Relaxed structures: Fddd RuAl2(001) on P63/mmc InSe(0001)

3 cells of RuAl2(001) on 4 of InSe(0001), with [310] along [11-20]; the film is strained by +1.1% and −1.1% in the plane and +0.3% along its normal. The learned potential PET-MAD placed the film on the substrate, for up to three pairs of terminations. DFT then relaxed up to 6 Å on each side of the interface, with the rest of the substrate held and the rest of the film rigid, and the same atoms of each slab alone.

The strained slab of Fddd RuAl2(001) alone (66 Al and 33 Ru atoms), relaxed in r2SCAN+rVV10:
99
Lattice="8.0513 0 0 -4.0256 6.9726 0 0 0 35.84" pbc="T T F"
Al 6.043 1.102 6.863
Al 3.337 1.17 6.863
Al 2.018 3.426 6.863
Al -0.688 3.494 6.863
Al -2.008 5.75 6.863
Al 3.337 5.818 6.863
Ru 0.665 1.136 7.003
Ru 4.691 3.46 7.003
Ru 0.665 5.785 7.003
Al -0.022 2.286 9.122
Ru 2.679 2.299 9.143
Al 5.38 2.312 9.122
Ru -1.347 4.623 9.143
Al 1.355 4.636 9.122
Al 4.004 4.61 9.122
Al -0.022 6.934 9.122
Ru 2.679 6.947 9.143
Al -2.671 6.96 9.122
Al 5.378 0 11.328
Al 1.352 2.325 11.328
Al 4.006 2.273 11.327
Ru 6.705 2.299 11.329
Al -2.674 4.649 11.328
Al -0.02 4.597 11.327
Ru 2.679 4.623 11.329
Ru -1.347 6.948 11.329
Al 4.006 6.922 11.327
Al 1.993 1.111 13.523
Ru 4.692 1.138 13.522
Al -0.657 1.164 13.521
Al 6.019 3.435 13.523
Ru 0.666 3.462 13.522
Al 3.368 3.488 13.521
Al -0.657 5.812 13.521
Al 1.993 5.759 13.523
Ru 4.692 5.786 13.522
Ru 0.666 1.136 15.722
Al 6.019 1.112 15.72
Al 3.368 1.163 15.722
Al 1.993 3.436 15.72
Al -0.658 3.488 15.722
Ru 4.692 3.461 15.722
Al -2.033 5.76 15.72
Ru 0.666 5.785 15.722
Al 3.368 5.812 15.722
Al 1.355 0.002 17.918
Al -0.02 2.273 17.921
Ru 2.679 2.3 17.919
Al 5.381 2.326 17.918
Ru -1.347 4.624 17.919
Al 4.006 4.597 17.921
Al 1.355 4.65 17.918
Al -0.02 6.921 17.921
Ru 2.679 6.948 17.919
Al 5.381 0.001 20.12
Al 1.355 2.326 20.12
Al 4.006 2.274 20.117
Ru 6.705 2.299 20.12
Al -2.671 4.65 20.12
Al -0.02 4.598 20.117
Ru 2.679 4.623 20.12
Ru -1.346 6.947 20.12
Al 4.006 6.922 20.117
Al 1.993 1.111 22.319
Ru 4.692 1.138 22.317
Al -0.657 1.164 22.316
Al 6.019 3.435 22.319
Ru 0.666 3.462 22.317
Al 3.368 3.488 22.316
Al -0.657 5.812 22.316
Al 1.993 5.759 22.319
Ru 4.692 5.786 22.317
Ru 0.665 1.137 24.481
Al 6.018 1.116 24.508
Al 3.369 1.162 24.51
Al 1.992 3.44 24.508
Al -0.657 3.486 24.51
Ru 4.691 3.461 24.481
Al -2.033 5.764 24.508
Ru 0.665 5.785 24.481
Al 3.369 5.81 24.51
Ru 2.676 2.296 26.64
Ru -1.35 4.62 26.64
Ru 2.676 6.945 26.64
Al -0.011 2.271 26.716
Al 5.363 2.323 26.715
Al 1.338 4.647 26.715
Al 4.015 4.595 26.716
Al -0.011 6.919 26.716
Al -2.688 6.971 26.715
Ru 6.702 2.297 28.784
Ru 2.677 4.621 28.784
Ru -1.349 6.946 28.784
Al 1.368 2.297 28.984
Al 3.982 2.296 28.985
Al -2.657 4.621 28.984
Al -0.044 4.62 28.985
Al 1.368 6.946 28.984
Al 3.982 6.944 28.985
